Relaxed structures from a DFT study of SiF4 adsorbed on bare AlN(10-10)

They can include metastable forms and reference structures, such as a clean host or a free molecule. Learned potentials proposed many of the starting structures, and made any amorphous part.

A slab (Al48F4N48Si), relaxed in r2SCAN+rVV10 with the first 48 atoms held:
101
Lattice="10.556 0 0 -4.6852 8.7729 0 0 0 26" pbc="T T F"
N 8.3 0.931 5.001
N 0.482 2.393 5
N 3.22 3.856 5
N 5.958 5.318 5
N -1.861 6.78 5
N 0.877 8.242 5
Al 1.306 0.851 5.201
Al 4.044 2.313 5.201
Al 6.782 3.775 5.202
Al -1.037 5.237 5.201
Al 1.701 6.699 5.201
Al 4.439 8.161 5.201
Al 6.656 0.716 5.763
N 3.024 0.928 5.84
Al -1.162 2.178 5.763
N 5.762 2.39 5.841
Al 1.576 3.64 5.763
N -2.057 3.853 5.841
Al 4.313 5.102 5.763
N 0.681 5.315 5.84
Al -3.505 6.564 5.763
N 3.419 6.777 5.84
Al -0.767 8.026 5.763
N -4.399 8.239 5.84
N 6.92 0.221 7.64
N -0.898 1.683 7.64
N 1.84 3.146 7.64
N 4.577 4.608 7.64
N -3.241 6.07 7.64
N -0.503 7.532 7.64
Al -0.009 0.019 7.68
Al 2.728 1.482 7.68
Al 5.466 2.944 7.681
Al -2.352 4.406 7.681
Al 0.386 5.868 7.68
Al 3.123 7.33 7.68
Al 5.277 0.003 8.512
N 1.644 0.218 8.535
Al 8.015 1.465 8.512
N 4.381 1.681 8.535
Al 0.197 2.927 8.512
N 7.119 3.143 8.536
Al 2.934 4.389 8.512
N -0.699 4.605 8.535
Al 5.673 5.851 8.512
N 2.038 6.067 8.535
Al -2.146 7.314 8.512
N 4.777 7.529 8.535
Al 1.37 0.733 10.346
N 8.289 0.947 10.321
Al 4.106 2.197 10.348
N 0.475 2.412 10.321
Al 6.84 3.661 10.342
N 3.213 3.877 10.325
Al -0.974 5.125 10.341
N 5.949 5.337 10.322
Al 1.762 6.583 10.347
N -1.872 6.798 10.322
Al 4.501 8.042 10.346
N 0.863 8.259 10.325
Al 6.635 0.75 11.173
N 3.012 0.954 11.219
Al -1.178 2.208 11.168
N 5.75 2.417 11.221
Al 1.558 3.676 11.173
N -2.067 3.872 11.204
Al 4.3 5.141 11.184
N 0.666 5.339 11.221
Al -3.525 6.601 11.187
N 3.404 6.801 11.219
Al -0.792 8.059 11.184
N -4.413 8.265 11.213
N 6.93 0.201 13.013
N -0.886 1.662 13.006
N 1.851 3.126 13.013
N 4.594 4.591 13.025
N -3.23 6.051 13.011
N -0.498 7.509 13.025
Al 2.741 1.445 13.096
Al 5.484 2.915 13.096
Al -2.334 4.373 13.054
Al 0.4 5.838 13.096
Al 3.147 7.3 13.095
Al -4.675 8.756 13.088
Al 5.211 0.122 13.646
Al 7.955 1.584 13.643
Al 0.132 3.043 13.643
Al 2.872 4.511 13.646
Al 5.617 5.965 13.703
Al -2.209 7.423 13.703
N 1.648 0.204 13.859
N 4.39 1.666 13.863
N 7.137 3.133 13.862
N -0.701 4.584 13.862
N 2.046 6.052 13.863
N 4.786 7.518 13.859
F 6.227 5.396 15.693
F -2.081 6.597 15.697
Si 7.593 5.54 16.49
F 8.31 4.196 16.723
F 7.245 6.185 17.858

A slab (Al48F4N48Si), relaxed in r2SCAN+rVV10 with the first 48 atoms held:
101
Lattice="10.556 0 0 -4.6852 8.7729 0 0 0 26" pbc="T T F"
N 8.3 0.931 5.001
N 0.482 2.393 5
N 3.22 3.856 5
N 5.958 5.318 5
N -1.861 6.78 5
N 0.877 8.242 5
Al 1.306 0.851 5.201
Al 4.044 2.313 5.201
Al 6.782 3.775 5.202
Al -1.037 5.237 5.201
Al 1.701 6.699 5.201
Al 4.439 8.161 5.201
Al 6.656 0.716 5.763
N 3.024 0.928 5.84
Al -1.162 2.178 5.763
N 5.762 2.39 5.841
Al 1.576 3.64 5.763
N -2.057 3.853 5.841
Al 4.313 5.102 5.763
N 0.681 5.315 5.84
Al -3.505 6.564 5.763
N 3.419 6.777 5.84
Al -0.767 8.026 5.763
N -4.399 8.239 5.84
N 6.92 0.221 7.64
N -0.898 1.683 7.64
N 1.84 3.146 7.64
N 4.577 4.608 7.64
N -3.241 6.07 7.64
N -0.503 7.532 7.64
Al -0.009 0.019 7.68
Al 2.728 1.482 7.68
Al 5.466 2.944 7.681
Al -2.352 4.406 7.681
Al 0.386 5.868 7.68
Al 3.123 7.33 7.68
Al 5.277 0.003 8.512
N 1.644 0.218 8.535
Al 8.015 1.465 8.512
N 4.381 1.681 8.535
Al 0.197 2.927 8.512
N 7.119 3.143 8.536
Al 2.934 4.389 8.512
N -0.699 4.605 8.535
Al 5.673 5.851 8.512
N 2.038 6.067 8.535
Al -2.146 7.314 8.512
N 4.777 7.529 8.535
Al 1.368 0.731 10.346
N 8.286 0.948 10.325
Al 4.108 2.195 10.346
N 0.471 2.409 10.321
Al 6.844 3.659 10.348
N 3.213 3.874 10.321
Al -0.978 5.123 10.341
N 5.951 5.339 10.325
Al 1.763 6.587 10.341
N -1.869 6.8 10.322
Al 4.5 8.045 10.347
N 0.865 8.26 10.322
Al 6.631 0.747 11.185
N 3.01 0.955 11.214
Al 9.373 2.212 11.174
N 5.75 2.416 11.22
Al 1.56 3.669 11.168
N -2.067 3.878 11.221
Al 4.296 5.138 11.174
N 0.671 5.334 11.205
Al -3.518 6.603 11.185
N 3.404 6.8 11.221
Al -0.787 8.063 11.188
N 6.142 8.263 11.22
N 6.925 0.198 13.025
N -0.888 1.663 13.014
N 1.851 3.124 13.007
N 4.588 4.588 13.014
N -3.224 6.052 13.025
N -0.492 7.512 13.012
Al 2.748 1.445 13.089
Al 5.478 2.907 13.097
Al -2.334 4.377 13.097
Al 0.404 5.834 13.055
Al 3.137 7.299 13.097
Al -4.671 8.761 13.096
Al 7.949 1.584 13.647
Al 0.136 3.046 13.644
Al 2.87 4.506 13.644
Al 5.61 5.973 13.647
Al 5.214 0.112 13.704
Al -2.201 7.426 13.704
N 1.653 0.206 13.86
N 4.386 1.666 13.86
N 7.128 3.128 13.864
N -0.681 4.595 13.864
N 2.037 6.046 13.864
N 4.783 7.514 13.863
F -1.587 6.859 15.698
F 0.661 8.06 15.697
Si -0.218 7 16.488
F 0.501 5.655 16.715
F -0.56 7.642 17.86

A slab (Al48F4N48Si), relaxed in r2SCAN+rVV10 with the first 48 atoms held:
101
Lattice="10.556 0 0 -4.6852 8.7729 0 0 0 26" pbc="T T F"
N 8.3 0.931 5.001
N 0.482 2.393 5
N 3.22 3.856 5
N 5.958 5.318 5
N -1.861 6.78 5
N 0.877 8.242 5
Al 1.306 0.851 5.201
Al 4.044 2.313 5.201
Al 6.782 3.775 5.202
Al -1.037 5.237 5.201
Al 1.701 6.699 5.201
Al 4.439 8.161 5.201
Al 6.656 0.716 5.763
N 3.024 0.928 5.84
Al -1.162 2.178 5.763
N 5.762 2.39 5.841
Al 1.576 3.64 5.763
N -2.057 3.853 5.841
Al 4.313 5.102 5.763
N 0.681 5.315 5.84
Al -3.505 6.564 5.763
N 3.419 6.777 5.84
Al -0.767 8.026 5.763
N -4.399 8.239 5.84
N 6.92 0.221 7.64
N -0.898 1.683 7.64
N 1.84 3.146 7.64
N 4.577 4.608 7.64
N -3.241 6.07 7.64
N -0.503 7.532 7.64
Al -0.009 0.019 7.68
Al 2.728 1.482 7.68
Al 5.466 2.944 7.681
Al -2.352 4.406 7.681
Al 0.386 5.868 7.68
Al 3.123 7.33 7.68
Al 5.277 0.003 8.512
N 1.644 0.218 8.535
Al 8.015 1.465 8.512
N 4.381 1.681 8.535
Al 0.197 2.927 8.512
N 7.119 3.143 8.536
Al 2.934 4.389 8.512
N -0.699 4.605 8.535
Al 5.673 5.851 8.512
N 2.038 6.067 8.535
Al -2.146 7.314 8.512
N 4.777 7.529 8.535
Al 1.368 0.731 10.346
N 8.286 0.948 10.325
Al 4.108 2.195 10.346
N 0.471 2.409 10.321
Al 6.844 3.659 10.348
N 3.213 3.874 10.321
Al -0.978 5.123 10.342
N 5.951 5.339 10.325
Al 1.763 6.587 10.342
N -1.869 6.8 10.323
Al 4.5 8.045 10.347
N 0.865 8.26 10.323
Al 6.631 0.747 11.185
N 3.01 0.954 11.214
Al 9.373 2.212 11.174
N 5.75 2.416 11.22
Al 1.56 3.669 11.168
N -2.067 3.878 11.221
Al 4.296 5.138 11.174
N 0.671 5.334 11.205
Al -3.518 6.602 11.185
N 3.403 6.8 11.221
Al -0.787 8.063 11.188
N 6.142 8.262 11.22
N 6.925 0.198 13.026
N -0.888 1.663 13.014
N 1.851 3.124 13.007
N 4.589 4.588 13.014
N -3.224 6.053 13.025
N -0.493 7.512 13.012
Al 2.748 1.445 13.089
Al 5.478 2.907 13.097
Al -2.334 4.377 13.098
Al 0.404 5.834 13.056
Al 3.137 7.299 13.097
Al -4.671 8.761 13.096
Al 7.949 1.584 13.647
Al 0.136 3.045 13.644
Al 2.87 4.505 13.644
Al 5.61 5.973 13.647
Al 5.214 0.112 13.704
Al -2.202 7.427 13.704
N 1.653 0.207 13.86
N 4.386 1.666 13.86
N 7.128 3.128 13.864
N -0.681 4.595 13.864
N 2.037 6.046 13.864
N 4.783 7.514 13.864
F -1.593 6.862 15.696
F 0.656 8.064 15.698
Si -0.229 7.014 16.495
F 0.488 5.671 16.737
F -0.581 7.67 17.857

A slab (Al48F4N48Si), relaxed in r2SCAN+rVV10 with the first 48 atoms held:
101
Lattice="10.556 0 0 -4.6852 8.7729 0 0 0 26" pbc="T T F"
N 8.3 0.931 5.001
N 0.482 2.393 5
N 3.22 3.856 5
N 5.958 5.318 5
N -1.861 6.78 5
N 0.877 8.242 5
Al 1.306 0.851 5.201
Al 4.044 2.313 5.201
Al 6.782 3.775 5.202
Al -1.037 5.237 5.201
Al 1.701 6.699 5.201
Al 4.439 8.161 5.201
Al 6.656 0.716 5.763
N 3.024 0.928 5.84
Al -1.162 2.178 5.763
N 5.762 2.39 5.841
Al 1.576 3.64 5.763
N -2.057 3.853 5.841
Al 4.313 5.102 5.763
N 0.681 5.315 5.84
Al -3.505 6.564 5.763
N 3.419 6.777 5.84
Al -0.767 8.026 5.763
N -4.399 8.239 5.84
N 6.92 0.221 7.64
N -0.898 1.683 7.64
N 1.84 3.146 7.64
N 4.577 4.608 7.64
N -3.241 6.07 7.64
N -0.503 7.532 7.64
Al -0.009 0.019 7.68
Al 2.728 1.482 7.68
Al 5.466 2.944 7.681
Al -2.352 4.406 7.681
Al 0.386 5.868 7.68
Al 3.123 7.33 7.68
Al 5.277 0.003 8.512
N 1.644 0.218 8.535
Al 8.015 1.465 8.512
N 4.381 1.681 8.535
Al 0.197 2.927 8.512
N 7.119 3.143 8.536
Al 2.934 4.389 8.512
N -0.699 4.605 8.535
Al 5.673 5.851 8.512
N 2.038 6.067 8.535
Al -2.146 7.314 8.512
N 4.777 7.529 8.535
Al 1.367 0.734 10.341
N 8.289 0.951 10.32
Al 4.102 2.199 10.345
N 0.466 2.407 10.327
Al 6.843 3.66 10.344
N 3.211 3.881 10.327
Al -0.975 5.125 10.345
N 5.949 5.334 10.316
Al 1.764 6.583 10.341
N -1.877 6.801 10.327
Al 4.496 8.054 10.326
N 0.874 8.263 10.328
Al 6.641 0.768 11.191
N 3.006 0.95 11.214
Al 9.359 2.219 11.191
N 5.742 2.421 11.211
Al 1.557 3.674 11.179
N -2.071 3.886 11.211
Al 4.318 5.126 11.2
N 0.673 5.342 11.214
Al 7.028 6.574 11.2
N 3.427 6.803 11.214
Al -0.785 8.06 11.179
N 6.13 8.246 11.214
Al 0.049 0.025 13.009
N 6.945 0.201 13.014
N 9.661 1.651 13.014
N 1.853 3.119 13.02
N 4.597 4.609 13.025
N 7.303 6.054 13.025
Al 3.086 7.285 13.009
N -0.489 7.507 13.02
Al 2.749 1.445 13.093
Al 5.491 2.915 13.09
Al 8.214 4.369 13.09
Al 0.404 5.831 13.093
Al 5.221 0.122 13.651
Al 0.129 3.04 13.651
Al 2.887 4.494 13.664
Al -2.207 7.412 13.665
N 1.647 0.187 13.84
Al 7.963 1.563 13.805
N 4.393 1.661 13.842
N 7.129 3.124 13.84
N -0.69 4.585 13.842
N 2.063 6.047 13.84
Al 5.696 5.807 13.918
N 4.774 7.533 13.923
F 8.44 0.669 15.424
Si 4.56 7.935 15.544
F 5.719 5.765 15.613
F 3.512 7.179 16.42
F 5.771 8.386 16.419
